Relaxed surfaces of MnTa2P6O21 (P21/c)

Miller indices refer to the conventional cell with roughly a = 6.7 Å, b = 8.1 Å, c = 17.0 Å, beta = 112.5°. A slab's termination, or an adsorbate's site, needn't be the most stable one. Unless it was free, the lattice is the bulk crystal's, which may come from another functional.

A (102) slab (4 Mn, 84 O, 24 P and 8 Ta atoms, net moment 20 μB), relaxed in r2SCAN+U with the first 36 atoms held:
120
Lattice="7.967 0 0 0 25.0624 0 0 0 23.6192" pbc="T T F"
O 1.647 5.37 8.866
O 2.337 17.901 8.866
P 3.168 5.479 9.096
O 0.637 7.852 9.091
P 0.815 18.01 9.096
O 3.347 20.383 9.091
P 0.879 9.347 9.359
P 3.104 21.878 9.359
P 0.884 1.313 9.509
P 3.099 13.844 9.509
O 2.212 1.926 9.665
O 1.772 14.458 9.665
O 5.067 1.932 10.34
O 4.085 10.347 10.286
O 6.884 14.463 10.34
O 7.865 22.878 10.286
O 7.383 5.74 10.54
O 4.567 18.272 10.54
O 3.4 5.87 10.578
O 0.584 18.401 10.578
O 0.102 1.264 10.832
O 1.083 9.678 10.777
O 3.882 13.795 10.832
O 2.9 22.209 10.777
O 6.195 9.684 11.453
O 5.755 22.215 11.453
P 4.868 10.297 11.609
P 7.083 22.829 11.609
P 4.863 2.263 11.759
P 7.088 14.794 11.759
O 4.62 3.758 12.027
P 7.152 6.131 12.021
O 7.33 16.289 12.027
P 4.799 18.662 12.021
O 5.63 6.241 12.252
O 6.32 18.772 12.252
O 4.784 7.065 6.094
O 7.168 19.594 6.094
O 0.232 2.818 6.293
O 7.318 10.746 6.344
O 3.753 15.347 6.29
O 4.632 23.278 6.343
O 5.82 2.542 7.351
P 7.253 2.941 7.39
O 6.129 15.076 7.352
P 4.696 15.473 7.389
P 4.82 7.441 7.488
P 7.131 19.972 7.487
P 7.182 11.26 7.698
P 4.768 23.792 7.698
O 4.588 8.942 7.842
O 7.363 21.472 7.842
O 7.271 4.496 7.963
O 4.675 17.029 7.961
O 5.585 11.363 8.102
O 6.366 23.893 8.1
O 7.825 12.518 8.185
O 4.128 25.051 8.187
O 6.132 7.017 8.269
O 5.819 19.548 8.267
O 3.618 6.8 8.374
O 0.365 19.331 8.375
Mn 4.162 2.049 8.501
O 2.093 9.81 8.479
Ta 3.898 10.644 8.486
Mn 7.786 14.579 8.501
O 1.89 22.34 8.479
Ta 0.086 23.175 8.486
O 7.843 2.214 8.739
O 3.92 4.273 8.725
O 4.106 14.747 8.739
O 0.065 16.804 8.725
Ta 7.758 6.094 8.763
O 7.577 10.069 8.782
Ta 4.192 18.627 8.763
O 4.374 22.6 8.782
O 3.143 12.436 8.858
O 0.841 24.966 8.859
O 3.594 1.54 12.335
O 4.827 11.707 12.257
O 0.389 14.071 12.336
O 7.122 24.24 12.255
Ta 3.775 5.515 12.355
O 7.902 7.338 12.391
O 3.856 9.403 12.382
Ta 0.209 18.047 12.355
O 4.048 19.869 12.393
O 0.125 21.933 12.383
Ta 7.879 0.967 12.632
O 6.077 1.802 12.639
Mn 0.181 9.559 12.617
Ta 4.071 13.497 12.632
O 5.874 14.332 12.639
Mn 3.809 22.094 12.614
O 7.602 4.811 12.743
O 4.348 17.342 12.743
O 2.149 4.593 12.851
O 0.145 11.62 12.929
O 1.835 17.124 12.854
O 3.838 24.153 12.935
O 1.601 0.251 13.024
O 2.382 12.781 13.018
O 0.699 19.649 13.144
O 3.294 7.116 13.153
O 0.604 2.671 13.275
O 3.38 15.2 13.276
P 3.198 0.35 13.422
P 0.784 12.879 13.419
P 0.837 4.169 13.631
P 3.148 16.7 13.632
P 3.27 8.669 13.728
P 0.719 21.2 13.726
O 1.836 9.062 13.768
O 2.15 21.603 13.764
O 3.343 0.866 14.775
O 4.214 8.794 14.827
O 0.645 13.391 14.774
O 7.742 21.314 14.826
O 0.799 4.547 15.024
O 3.187 17.077 15.025
